Relaxed structures: I41/amd ScPO4(100) on Pnma Ca3AsN(110)

2 cells of ScPO4(100) on 1 of Ca3AsN(110), with [010] along [001]; the film is strained by +2.1% and +0.2% in the plane and −0.1% along its normal. The learned potential PET-MAD placed the film on the substrate, for up to three pairs of terminations. DFT then relaxed up to 6 Å on each side of the interface, with the rest of the substrate held and the rest of the film rigid, and the same atoms of each slab alone.

The interface (18 As, 54 Ca, 18 N, 96 O, 24 P and 24 Sc atoms), relaxed in r2SCAN+rVV10:
234
Lattice="6.6993 0 0 0 11.616 0 0 0 60.48" pbc="T T F"
Ca 6.288 2.009 7.941
Ca 2.179 4.772 7.902
As 3.215 2.034 7.985
Ca 1.976 11.051 8.11
N 0.11 0.193 9.126
N 3.345 5.866 9.259
Ca 5.165 6.952 9.875
Ca 4.697 0.66 10.31
As 0.128 4.133 10.397
Ca 3.795 3.954 10.453
Ca 1.471 1.48 10.569
As 3.205 9.725 10.563
Ca 0.169 9.959 10.643
Ca 1.928 6.864 10.688
N 6.632 7.852 11.684
N 3.402 2.002 11.848
Ca 4.771 8.713 12.888
Ca 6.439 5.832 13.006
Ca 5.226 2.654 13.135
As 0.012 0.045 13.165
Ca 3.112 0.061 13.169
Ca 1.874 3.228 13.211
As 3.343 5.928 13.216
Ca 1.475 8.758 13.407
N 0 3.938 14.513
N 3.35 9.746 14.513
Ca 5.224 10.733 15.62
As 3.356 1.948 15.81
Ca 4.825 4.647 15.815
Ca 0.234 2.014 15.904
Ca 1.475 5.155 15.946
Ca 3.583 7.788 15.857
As 0.006 7.854 15.951
Ca 1.874 10.685 16.141
N 0 0.056 17.248
N 3.35 5.864 17.248
Ca 4.825 1.043 18.354
As 6.693 3.874 18.545
Ca 5.224 6.574 18.55
Ca 3.116 3.94 18.639
Ca 6.466 9.715 18.591
Ca 1.874 7.081 18.68
As 3.343 9.781 18.685
Ca 1.475 0.996 18.876
N 3.35 1.983 19.982
N 0 7.791 19.982
Ca 5.224 2.97 21.089
Ca 3.583 0.025 21.326
As 3.356 5.801 21.279
Ca 4.825 8.501 21.284
As 0.006 0.092 21.42
Ca 0.234 5.867 21.374
Ca 1.475 9.008 21.415
Ca 1.874 2.922 21.61
N 0 3.909 22.717
N 3.35 9.717 22.717
Ca 4.825 4.897 23.823
As 6.693 7.727 24.014
Ca 5.224 10.427 24.019
Ca 6.466 1.952 24.06
Ca 3.116 7.794 24.108
Ca 1.874 10.934 24.149
As 3.343 2.018 24.154
Ca 1.475 4.849 24.345
N 0 0.028 25.451
N 3.35 5.836 25.451
Ca 5.224 6.823 26.558
As 3.361 9.615 26.665
Ca 4.824 0.695 26.832
Ca 1.459 1.257 26.803
Ca 3.563 3.855 26.847
As 6.656 3.907 26.801
Ca 0.274 9.727 26.896
Ca 1.911 6.83 27.091
N 3.258 1.915 28.218
N 0.016 7.734 28.263
Ca 6.382 5.628 29.22
Ca 4.831 8.86 29.246
As 6.512 11.505 29.353
Ca 1.663 2.995 29.559
Ca 2.765 11.552 29.551
Ca 5.079 2.457 29.712
As 3.185 5.783 29.653
Ca 1.602 8.515 30.087
N 3.387 9.729 30.733
N 6.507 4.031 30.81
Ca 4.751 4.706 32.012
Ca 4.611 10.982 32.072
As 3.235 2.129 32.15
Ca 1.405 4.571 32.196
O 3.134 4.916 33.804
O 6.381 5.324 33.809
O 6.339 11.135 33.838
O 3.153 10.545 33.931
Sc 3.111 2.788 34.709
O 0.921 3.328 34.819
O 1.884 6.815 34.944
O 0.906 9.119 34.902
O 5.249 3.306 34.969
P 6.425 4.294 34.97
P 3.084 5.827 35.031
O 4.271 6.827 35.019
O 5.248 9.098 34.975
P 6.42 10.113 34.971
O 1.857 0.89 35.057
O 4.275 0.901 35.138
Sc 6.423 1.327 35.097
Sc 6.424 7.189 35.145
Sc 3.069 8.748 35.112
P 3.068 11.557 35.073
O 3.048 4.867 36.211
O 6.464 5.239 36.196
O 6.451 11.033 36.22
O 3.025 10.573 36.283
O 6.432 1.867 37.121
O 3.049 2.392 37.12
O 6.427 7.678 37.139
O 3.049 8.178 37.137
O 1.864 0.423 38.325
O 4.257 0.418 38.306
P 3.062 1.403 38.292
P 6.413 2.851 38.314
O 0.907 3.82 38.324
O 5.222 3.825 38.3
Sc 3.06 4.27 38.271
Sc 6.416 5.733 38.332
O 1.859 6.228 38.327
O 4.265 6.225 38.31
P 3.062 7.185 38.32
P 6.41 8.668 38.33
O 0.909 9.627 38.336
O 5.214 9.631 38.312
Sc 3.057 10.119 38.342
Sc 6.415 11.556 38.321
O 6.397 1.863 39.495
O 3.075 2.372 39.495
O 6.397 7.671 39.495
O 3.075 8.18 39.495
O 3.043 4.767 40.41
O 6.427 5.277 40.41
O 3.043 10.575 40.41
O 6.427 11.085 40.41
O 1.874 0.923 41.591
O 4.264 0.908 41.59
Sc 6.41 1.393 41.591
Sc 3.056 2.845 41.591
O 0.897 3.313 41.592
O 5.207 3.327 41.59
P 6.408 4.289 41.59
P 3.062 5.755 41.591
O 1.874 6.731 41.591
O 4.264 6.716 41.59
Sc 6.41 7.201 41.591
Sc 3.056 8.653 41.591
O 0.897 9.121 41.592
O 5.207 9.135 41.59
P 6.408 10.097 41.59
P 3.062 11.563 41.591
O 3.047 4.767 42.771
O 6.425 5.276 42.771
O 3.047 10.575 42.771
O 6.425 11.084 42.771
O 6.392 1.863 43.686
O 3.078 2.373 43.686
O 6.392 7.671 43.686
O 3.078 8.181 43.686
O 1.857 0.423 44.866
O 4.247 0.409 44.868
P 3.059 1.385 44.866
P 6.412 2.851 44.867
O 0.914 3.812 44.866
O 5.224 3.827 44.867
Sc 3.06 4.297 44.867
Sc 6.406 5.75 44.867
O 1.857 6.231 44.866
O 4.247 6.217 44.868
P 3.059 7.193 44.866
P 6.412 8.659 44.867
O 0.914 9.62 44.866
O 5.224 9.635 44.867
Sc 3.06 10.105 44.867
Sc 6.406 11.557 44.867
O 6.397 1.863 46.047
O 3.075 2.372 46.047
O 6.397 7.671 46.047
O 3.075 8.18 46.047
O 3.043 4.767 46.962
O 6.427 5.277 46.962
O 3.043 10.575 46.962
O 6.427 11.085 46.962
O 1.864 0.911 48.144
O 4.258 0.902 48.136
O 0.906 3.325 48.143
O 5.212 3.335 48.135
P 6.413 4.295 48.141
P 3.058 5.75 48.141
O 1.864 6.719 48.144
O 4.258 6.71 48.136
O 0.906 9.133 48.143
O 5.212 9.143 48.135
P 6.413 10.103 48.141
P 3.058 11.558 48.141
Sc 6.41 1.413 48.151
Sc 3.062 2.824 48.151
Sc 6.41 7.221 48.151
Sc 3.062 8.632 48.151
O 3.058 4.754 49.323
O 6.411 5.289 49.324
O 3.058 10.562 49.323
O 6.411 11.097 49.324
O 6.405 1.935 50.22
O 3.066 2.303 50.219
O 6.405 7.743 50.22
O 3.066 8.111 50.219
Sc 6.41 0.043 51.345
Sc 3.062 4.201 51.346
Sc 6.41 5.851 51.345
Sc 3.062 10.009 51.346
O 1.882 0.371 51.512
O 4.238 0.37 51.516
P 3.061 1.387 51.499
P 6.41 2.852 51.499
O 0.89 3.866 51.513
O 5.233 3.868 51.517
O 1.882 6.179 51.512
O 4.238 6.178 51.516
P 3.061 7.195 51.499
P 6.41 8.66 51.499
O 0.89 9.674 51.513
O 5.233 9.676 51.517
O 6.41 1.79 52.58
O 3.059 2.447 52.58
O 6.41 7.598 52.58
O 3.059 8.255 52.58

The strained slab of I41/amd ScPO4(100) alone (96 O, 24 P and 24 Sc atoms), relaxed in r2SCAN+rVV10:
144
Lattice="6.6993 0 0 0 11.616 0 0 0 32" pbc="T T F"
O 3.024 4.676 6.647
O 6.373 5.329 6.647
O 3.024 10.484 6.647
O 6.373 11.137 6.647
O 1.845 0.943 7.717
O 4.201 0.942 7.718
O 0.852 3.255 7.717
O 5.195 3.255 7.718
P 6.373 4.271 7.733
P 3.023 5.734 7.733
O 4.201 6.75 7.718
O 1.845 6.751 7.717
O 0.852 9.063 7.717
O 5.195 9.063 7.718
P 6.373 10.079 7.733
P 3.023 11.542 7.733
Sc 6.373 1.277 7.873
Sc 3.023 2.92 7.873
Sc 6.373 7.085 7.873
Sc 3.023 8.728 7.873
O 3.021 4.817 9.009
O 6.375 5.188 9.009
O 3.021 10.625 9.009
O 6.375 10.996 9.009
O 6.371 1.829 9.904
O 3.025 2.369 9.904
O 6.371 7.637 9.904
O 3.025 8.177 9.904
O 1.825 0.408 11.088
O 4.22 0.4 11.084
P 3.026 1.371 11.085
P 6.37 2.827 11.085
O 0.872 3.789 11.089
O 5.176 3.798 11.085
Sc 3.023 4.292 11.083
Sc 6.373 5.714 11.083
O 1.825 6.216 11.088
O 4.221 6.208 11.084
P 3.026 7.178 11.085
P 6.37 8.635 11.085
O 0.872 9.597 11.089
O 5.176 9.606 11.085
Sc 3.023 10.1 11.083
Sc 6.373 11.522 11.083
O 6.359 1.844 12.267
O 3.038 2.353 12.267
O 6.359 7.652 12.267
O 3.038 8.161 12.267
O 3.005 4.748 13.182
O 6.389 5.259 13.181
O 3.005 10.556 13.182
O 6.389 11.067 13.181
O 1.837 0.904 14.363
O 4.226 0.889 14.361
Sc 6.372 1.375 14.363
Sc 3.018 2.827 14.362
O 0.859 3.295 14.364
O 5.169 3.308 14.362
P 6.371 4.271 14.361
P 3.025 5.736 14.362
O 1.837 6.712 14.363
O 4.226 6.697 14.361
Sc 6.372 7.182 14.363
Sc 3.018 8.635 14.362
O 0.859 9.102 14.364
O 5.169 9.117 14.362
P 6.371 10.079 14.361
P 3.025 11.544 14.362
O 3.009 4.748 15.543
O 6.387 5.257 15.543
O 3.009 10.556 15.543
O 6.387 11.065 15.543
O 6.355 1.845 16.458
O 3.04 2.355 16.457
O 6.355 7.652 16.458
O 3.04 8.163 16.457
O 1.819 0.404 17.638
O 4.209 0.391 17.64
P 3.021 1.367 17.637
P 6.374 2.832 17.639
O 0.877 3.793 17.637
O 5.186 3.808 17.639
Sc 3.023 4.279 17.639
Sc 6.368 5.731 17.638
O 1.819 6.213 17.638
O 4.209 6.198 17.64
P 3.021 7.174 17.637
P 6.374 8.64 17.639
O 0.877 9.601 17.637
O 5.186 9.616 17.639
Sc 3.023 10.086 17.639
Sc 6.368 11.539 17.638
O 6.359 1.844 18.819
O 3.038 2.353 18.819
O 6.359 7.652 18.819
O 3.038 8.161 18.819
O 3.005 4.748 19.734
O 6.389 5.259 19.733
O 3.005 10.556 19.734
O 6.389 11.067 19.733
O 1.826 0.892 20.916
O 4.22 0.883 20.907
Sc 6.373 1.395 20.922
Sc 3.024 2.805 20.923
O 0.868 3.306 20.914
O 5.174 3.316 20.906
P 6.375 4.276 20.913
P 3.02 5.731 20.913
O 1.826 6.7 20.916
O 4.22 6.691 20.907
Sc 6.373 7.203 20.922
Sc 3.024 8.613 20.923
O 0.868 9.114 20.914
O 5.174 9.124 20.906
P 6.375 10.084 20.913
P 3.02 11.539 20.913
O 3.02 4.736 22.095
O 6.374 5.27 22.096
O 3.02 10.544 22.095
O 6.374 11.078 22.096
O 6.367 1.916 22.991
O 3.028 2.285 22.991
O 6.367 7.724 22.991
O 3.028 8.093 22.991
Sc 6.372 0.024 24.117
Sc 3.024 4.182 24.118
Sc 6.372 5.832 24.117
Sc 3.024 9.99 24.118
O 1.845 0.352 24.283
O 4.201 0.351 24.288
P 3.023 1.368 24.27
P 6.372 2.834 24.271
O 0.852 3.847 24.285
O 5.195 3.85 24.288
O 1.845 6.16 24.283
O 4.201 6.159 24.288
P 3.023 7.176 24.27
P 6.372 8.642 24.271
O 0.852 9.655 24.285
O 5.195 9.658 24.288
O 6.372 1.771 25.352
O 3.021 2.429 25.352
O 6.372 7.579 25.352
O 3.021 8.237 25.352

The interface (18 As, 54 Ca, 18 N, 96 O, 24 P and 24 Sc atoms), relaxed in r2SCAN+rVV10:
234
Lattice="6.6993 0 0 0 11.616 0 0 0 60.48" pbc="T T F"
Ca 2.893 4.901 7.756
As 3.323 2.11 8.227
Ca 6.506 2.101 8.307
Ca 4.428 11.029 8.389
N 6.348 0.128 9.325
N 3.537 5.907 9.485
Ca 5.571 6.505 10.154
Ca 1.729 1.141 10.659
Ca 3.531 3.939 10.748
Ca 0.223 9.886 10.671
As 0.072 3.805 10.891
Ca 2.235 7.081 10.895
As 3.271 9.95 10.889
Ca 5.044 0.949 11.04
N 0.052 7.795 11.853
N 3.346 2.026 12.185
Ca 4.846 8.756 13.105
Ca 6.551 5.821 13.276
As 0.003 11.6 13.444
Ca 3.079 0.074 13.494
Ca 5.183 2.758 13.488
Ca 1.874 3.228 13.493
As 3.343 5.928 13.498
Ca 1.475 8.758 13.689
N 0 3.938 14.795
N 3.35 9.746 14.795
Ca 5.224 10.733 15.902
As 3.356 1.948 16.092
Ca 4.825 4.647 16.097
Ca 3.583 7.788 16.139
Ca 0.234 2.014 16.186
Ca 1.475 5.155 16.228
As 0.006 7.854 16.233
Ca 1.874 10.685 16.424
N 0 0.056 17.53
N 3.35 5.864 17.53
Ca 4.825 1.043 18.636
As 6.693 3.874 18.827
Ca 5.224 6.574 18.832
Ca 3.116 3.94 18.921
Ca 6.466 9.715 18.873
Ca 1.874 7.081 18.962
As 3.343 9.781 18.967
Ca 1.475 0.996 19.158
N 3.35 1.983 20.265
N 0 7.791 20.265
Ca 5.224 2.97 21.371
Ca 3.583 0.025 21.608
As 3.356 5.801 21.562
Ca 4.825 8.501 21.567
As 0.006 0.092 21.702
Ca 0.234 5.867 21.656
Ca 1.475 9.008 21.697
Ca 1.874 2.922 21.893
N 0 3.909 22.999
N 3.35 9.717 22.999
Ca 4.825 4.897 24.106
Ca 6.466 1.952 24.342
As 6.693 7.727 24.296
Ca 5.224 10.427 24.301
As 3.343 2.018 24.437
Ca 3.116 7.794 24.39
Ca 1.874 10.934 24.432
Ca 1.475 4.849 24.627
N 0 0.028 25.734
N 3.35 5.836 25.734
Ca 5.224 6.823 26.84
Ca 1.524 1.272 27.022
Ca 3.662 3.879 27.02
As 3.348 9.668 26.953
Ca 4.881 0.739 27.081
As 6.686 3.949 27.126
Ca 0.234 9.725 27.2
Ca 1.855 6.779 27.381
N 3.346 1.948 28.381
N 6.68 7.7 28.615
Ca 4.7 8.711 29.536
Ca 1.839 3.248 29.556
As 6.535 11.526 29.718
Ca 2.933 11.591 29.665
Ca 6.321 5.646 29.794
As 3.301 5.857 29.758
Ca 5.094 2.706 29.927
Ca 1.483 8.661 30.314
N 3.317 9.759 30.957
N 0.265 3.63 31.157
Ca 0.558 1.56 32.1
As 3.424 2.195 32.235
Ca 1.874 4.757 32.33
Ca 4.512 10.96 32.301
O 6.373 11.042 33.949
O 6.619 5.256 33.98
O 3.147 5.835 34.059
O 3.101 11.426 34.052
Sc 3.172 1.853 34.803
O 0.915 1.463 34.877
P 6.456 0.445 35.102
O 1.982 3.821 35.094
P 6.533 6.252 35.124
O 5.341 7.245 35.098
O 0.998 7.276 35.132
O 5.277 1.427 35.19
O 4.391 3.863 35.2
P 3.178 4.799 35.194
O 1.942 9.505 35.225
O 4.325 9.524 35.187
Sc 6.461 3.431 35.253
Sc 3.163 7.62 35.3
Sc 6.512 9.175 35.323
P 3.116 10.516 35.256
O 6.577 11.13 36.339
O 6.512 5.32 36.372
O 3.144 5.748 36.426
O 3.122 11.467 36.445
O 3.14 2.359 37.278
O 6.549 2.871 37.286
O 3.169 8.155 37.315
O 6.497 8.685 37.308
Sc 3.161 0.469 38.447
O 1.007 0.902 38.489
O 5.325 0.919 38.464
P 6.522 1.884 38.477
P 3.157 3.331 38.457
O 1.969 4.327 38.493
O 4.361 4.308 38.48
Sc 6.515 4.794 38.483
Sc 3.163 6.224 38.507
O 1.007 6.721 38.474
O 5.314 6.722 38.487
P 6.51 7.684 38.493
P 3.161 9.161 38.492
O 1.955 10.112 38.494
O 4.368 10.115 38.491
Sc 6.517 10.623 38.496
O 3.149 2.359 39.662
O 6.527 2.868 39.662
O 3.149 8.167 39.662
O 6.527 8.676 39.662
O 6.495 5.263 40.577
O 3.18 5.774 40.577
O 6.495 11.071 40.577
O 3.18 11.582 40.577
P 6.514 0.443 41.758
O 1.017 1.404 41.757
O 5.327 1.419 41.758
Sc 3.163 1.889 41.758
Sc 6.508 3.342 41.758
O 1.959 3.823 41.757
O 4.349 3.809 41.759
P 3.161 4.785 41.757
P 6.514 6.251 41.758
O 1.017 7.212 41.757
O 5.327 7.227 41.758
Sc 3.163 7.697 41.758
Sc 6.508 9.15 41.758
O 1.959 9.631 41.757
O 4.349 9.617 41.759
P 3.161 10.593 41.757
O 6.499 5.263 42.938
O 3.178 5.772 42.938
O 6.499 11.071 42.938
O 3.178 11.58 42.938
O 3.145 2.359 43.853
O 6.53 2.87 43.853
O 3.145 8.167 43.853
O 6.53 8.678 43.853
Sc 3.159 0.438 45.034
O 0.999 0.905 45.035
O 5.309 0.919 45.033
P 6.511 1.881 45.033
P 3.165 3.347 45.034
O 1.977 4.323 45.034
O 4.367 4.308 45.033
Sc 6.512 4.793 45.034
Sc 3.159 6.246 45.034
O 0.999 6.713 45.035
O 5.309 6.727 45.033
P 6.511 7.689 45.033
P 3.165 9.155 45.034
O 1.977 10.131 45.034
O 4.367 10.116 45.033
Sc 6.512 10.601 45.034
O 3.149 2.359 46.214
O 6.527 2.868 46.214
O 3.149 8.167 46.214
O 6.527 8.676 46.214
O 6.495 5.263 47.129
O 3.18 5.774 47.129
O 6.495 11.071 47.129
O 3.18 11.582 47.129
P 6.51 0.438 48.308
O 1.011 1.398 48.303
O 5.316 1.407 48.311
Sc 3.163 1.91 48.318
Sc 6.514 3.32 48.318
O 1.965 3.831 48.302
O 4.358 3.821 48.31
P 3.165 4.791 48.308
P 6.51 6.246 48.308
O 1.011 7.206 48.303
O 5.316 7.215 48.311
Sc 3.163 7.718 48.318
Sc 6.514 9.128 48.318
O 1.965 9.639 48.302
O 4.358 9.629 48.31
P 3.165 10.599 48.308
O 6.51 5.251 49.49
O 3.164 5.785 49.491
O 6.51 11.059 49.49
O 3.164 11.593 49.491
O 3.158 2.431 50.387
O 6.518 2.8 50.386
O 3.158 8.239 50.387
O 6.518 8.608 50.386
Sc 3.163 0.539 51.512
Sc 6.514 4.697 51.513
Sc 3.163 6.347 51.512
Sc 6.514 10.505 51.513
O 0.991 0.866 51.683
O 5.335 0.867 51.679
P 6.513 1.883 51.666
P 3.163 3.349 51.666
O 1.985 4.365 51.684
O 4.342 4.362 51.68
O 0.991 6.674 51.683
O 5.335 6.675 51.679
P 6.513 7.691 51.666
P 3.163 9.156 51.666
O 1.985 10.173 51.684
O 4.342 10.17 51.68
O 3.163 2.286 52.747
O 6.511 2.944 52.747
O 3.163 8.094 52.747
O 6.511 8.752 52.747
